Relaxed point defects in MgB16N16 (P2/m)

Each is one defect in a periodic cell, named by the atoms that it adds and removes. Nearby atoms may have rearranged, and its site needn't be the most stable one. Unless it was free, the lattice is the bulk crystal's, which may come from another functional.

One N vacancy (B128Mg8N127), relaxed in r2SCAN:
263
Lattice="8.6565 -5.0003 -0.1732 8.6565 5.0003 -0.1732 -0.6587 0 31.6907" pbc="T T T"
Mg 11.829 -2.412 -0.156
Mg 14.67 -0.766 -0.213
Mg 8.96 2.569 -0.074
Mg 6.095 -2.52 0.04
Mg 8.974 -0.86 -0.017
Mg 3.138 -0.795 0.041
Mg 6.076 0.837 -0.032
Mg 8.959 -4.134 0.573
B 0.93 -0.146 2.887
N 8.841 3.68 3.206
N 2.334 -0.079 3.334
N 15.429 0.003 3.428
B 9.559 2.436 3.387
N 11.006 2.42 3.382
N 10.89 -2.618 3.517
N 6.687 -2.535 3.525
B 3.057 -1.319 3.517
B 7.363 -1.266 3.518
N 8.799 -1.314 3.483
B 11.676 -1.346 3.517
N 13.156 -1.302 3.486
B 9.545 -0.07 3.505
N 10.988 -0.079 3.515
N 6.646 -0.024 3.539
B 13.935 -0.041 3.472
B 3.017 1.171 3.545
B 7.384 1.218 3.533
N 8.829 1.191 3.506
B 11.728 1.171 3.463
N 13.181 1.188 3.472
B 7.425 3.717 3.458
B 7.552 -3.706 3.588
B 5.237 -2.558 3.591
B 9.383 -2.649 3.55
N 4.504 -1.307 3.592
B 5.202 -0.042 3.576
N 4.476 1.204 3.603
B 5.219 2.452 3.624
N 6.669 2.471 3.559
B 15.379 -0.028 6.847
B 11.049 -2.529 6.934
N 11.771 -1.279 6.921
B 13.214 -1.279 6.891
B 11.05 -0.029 6.932
N 13.935 -0.029 6.878
N 11.771 1.221 6.913
B 13.214 1.221 6.889
N 9.607 2.472 6.948
B 11.049 2.472 6.921
N 7.443 -3.779 7.013
B 8.886 -3.779 6.972
N 5.279 -2.529 7.047
B 6.722 -2.529 7.023
N 9.607 -2.528 6.97
N 7.443 -1.279 7.005
B 8.886 -1.279 6.979
N 5.279 -0.029 7.043
B 6.722 -0.029 7.017
N 9.607 -0.029 6.96
N 7.443 1.221 7
B 8.886 1.222 6.969
N 5.279 2.471 7.048
B 6.722 2.472 7.016
N 7.443 3.722 7.002
B 8.886 3.723 6.964
N 3.114 -1.279 7.078
B 4.557 -1.279 7.055
N 0.95 -0.028 7.124
B 2.392 -0.028 7.094
N 3.115 1.221 7.089
B 4.557 1.221 7.059
B 14.003 -0.013 10.345
N 15.446 -0.013 10.317
N 8.953 -3.763 10.447
B 9.675 -2.513 10.432
N 11.117 -2.513 10.404
N 8.953 -1.263 10.447
B 11.839 -1.263 10.389
N 13.282 -1.263 10.361
B 9.675 -0.013 10.432
N 11.117 -0.013 10.403
N 8.953 1.238 10.446
B 11.839 1.238 10.388
N 13.281 1.238 10.36
B 9.674 2.488 10.431
N 11.117 2.488 10.402
N 8.953 3.738 10.446
B 7.51 -3.763 10.475
B 5.346 -2.513 10.518
N 6.789 -2.513 10.49
N 4.625 -1.263 10.533
B 7.51 -1.263 10.475
B 5.346 -0.013 10.518
N 6.789 -0.013 10.49
N 4.625 1.238 10.533
B 7.51 1.238 10.475
B 5.346 2.488 10.518
N 6.789 2.488 10.49
B 7.51 3.738 10.475
B 3.182 -1.263 10.561
B 1.018 -0.013 10.605
N 2.461 -0.013 10.576
B 3.182 1.238 10.561
B 13.346 -1.247 13.833
N 14.068 0.003 13.819
B 15.51 0.003 13.789
B 13.346 1.253 13.833
N 7.575 -3.747 13.949
B 9.018 -3.747 13.919
N 9.739 -2.497 13.905
B 11.182 -2.497 13.876
N 7.575 -1.247 13.949
B 9.018 -1.247 13.919
N 11.903 -1.247 13.862
N 9.739 0.003 13.905
B 11.182 0.003 13.876
N 7.575 1.253 13.949
B 9.018 1.253 13.919
N 11.903 1.253 13.862
N 9.739 2.503 13.905
B 11.182 2.503 13.876
N 7.575 3.753 13.949
B 9.018 3.753 13.919
N 5.411 -2.497 13.992
B 6.854 -2.497 13.962
N 3.247 -1.247 14.035
B 4.69 -1.247 14.006
B 2.526 0.003 14.049
N 5.411 0.003 13.992
B 6.854 0.003 13.962
N 3.247 1.253 14.035
B 4.69 1.253 14.006
N 5.411 2.503 13.992
B 6.854 2.503 13.962
N 1.083 0.003 14.079
N 11.248 -2.478 17.349
B 11.969 -1.228 17.334
N 13.412 -1.228 17.305
N 11.248 0.022 17.349
B 14.133 0.022 17.29
N 15.576 0.022 17.262
B 11.969 1.273 17.334
N 13.412 1.273 17.305
N 11.248 2.523 17.349
B 7.641 -3.728 17.42
N 9.084 -3.728 17.392
N 6.92 -2.478 17.435
B 9.805 -2.478 17.377
B 7.641 -1.228 17.42
N 9.084 -1.228 17.392
N 6.92 0.022 17.435
B 9.805 0.022 17.377
B 7.641 1.273 17.42
N 9.084 1.273 17.392
N 6.92 2.523 17.435
B 9.805 2.523 17.377
B 7.641 3.773 17.42
N 9.084 3.773 17.392
B 5.477 -2.478 17.463
B 3.313 -1.228 17.507
N 4.756 -1.228 17.479
N 2.591 0.022 17.522
B 5.477 0.022 17.463
B 3.313 1.273 17.507
N 4.756 1.273 17.479
B 5.477 2.523 17.463
B 1.149 0.022 17.55
B 15.64 0.04 20.734
N 9.869 -2.46 20.85
B 11.312 -2.46 20.82
N 12.033 -1.21 20.806
B 13.476 -1.21 20.777
N 9.869 0.04 20.85
B 11.312 0.04 20.82
N 14.197 0.04 20.763
N 12.033 1.29 20.806
B 13.476 1.29 20.777
N 9.869 2.54 20.85
B 11.312 2.54 20.82
N 7.705 -3.71 20.893
B 9.148 -3.71 20.863
N 5.541 -2.46 20.937
B 6.984 -2.46 20.907
N 7.705 -1.21 20.893
B 9.148 -1.21 20.863
N 5.541 0.04 20.936
B 6.984 0.04 20.907
N 7.705 1.29 20.893
B 9.148 1.29 20.863
N 5.541 2.54 20.936
B 6.984 2.54 20.907
N 7.705 3.791 20.893
B 9.148 3.791 20.863
N 3.377 -1.21 20.98
B 4.819 -1.21 20.95
N 1.213 0.04 21.023
B 2.655 0.04 20.993
N 3.377 1.29 20.98
B 4.819 1.29 20.95
N 13.54 -1.193 24.25
B 14.261 0.057 24.235
N 15.704 0.057 24.207
N 9.212 -3.693 24.337
B 9.933 -2.443 24.322
N 11.376 -2.443 24.293
N 9.212 -1.193 24.338
B 12.097 -1.193 24.278
B 9.933 0.057 24.321
N 11.376 0.057 24.292
N 9.212 1.307 24.336
B 12.097 1.307 24.278
N 13.54 1.307 24.251
B 9.933 2.557 24.32
N 11.376 2.557 24.292
N 9.212 3.807 24.335
B 7.769 -3.693 24.366
B 5.605 -2.443 24.41
N 7.048 -2.443 24.383
N 4.883 -1.193 24.426
B 7.769 -1.193 24.367
B 5.605 0.057 24.41
N 7.048 0.057 24.383
N 4.883 1.307 24.424
B 7.769 1.307 24.365
B 5.605 2.557 24.408
N 7.048 2.557 24.38
B 7.769 3.807 24.364
B 3.44 -1.193 24.452
B 1.276 0.057 24.494
N 2.719 0.057 24.466
B 3.44 1.307 24.451
B 11.44 -2.428 27.748
N 12.161 -1.178 27.731
B 13.603 -1.178 27.71
N 14.326 0.071 27.718
B 15.77 0.072 27.689
N 12.162 1.322 27.748
B 13.603 1.321 27.742
B 9.276 -3.679 27.814
N 9.998 -2.429 27.795
B 9.278 -1.178 27.821
N 9.998 0.072 27.788
B 11.44 0.073 27.758
N 7.834 1.322 27.84
B 9.278 1.322 27.804
B 7.112 2.573 27.845
N 9.997 2.572 27.781
B 11.44 2.571 27.764
N 7.833 3.822 27.83
B 9.276 3.822 27.8
N 7.834 -3.679 27.856
N 5.67 -2.428 27.927
B 7.114 -2.43 27.892
N 3.505 -1.178 27.93
B 4.947 -1.179 27.925
N 7.835 -1.178 27.878
B 2.783 0.072 27.93
N 5.67 0.073 27.911
B 7.114 0.073 27.878
N 3.505 1.322 27.907
B 4.947 1.323 27.89
N 5.669 2.572 27.867
N 1.341 0.072 27.956
